Relaxed crystal structures

Sm4N2S3 (C2/m), relaxed in r2SCAN:
{"group": "C2/m", "cell": {"a": 13.258, "b": 3.931, "c": 10.153, "beta": 128.96}, "sites": [["Sm", "4i", 0.2447, 0, 0.3535], ["Sm", "4i", 0.4369, 0, 0.1442], ["N", "4i", 0.3539, 0, 0.64], ["S", "2a", 0, 0, 0], ["S", "4i", 0.1685, 0, 0.7797]]}

Ac3NS3 (P63/m), relaxed in r2SCAN:
{"group": "P6_3/m", "cell": {"a": 9.11, "c": 6.122}, "sites": [["Ac", "6h", 0.3081, 0.4009, 0.25], ["N", "2c", "1/3", "2/3", 0.25], ["S", "6h", 0.3552, 0.0614, 0.25]]}
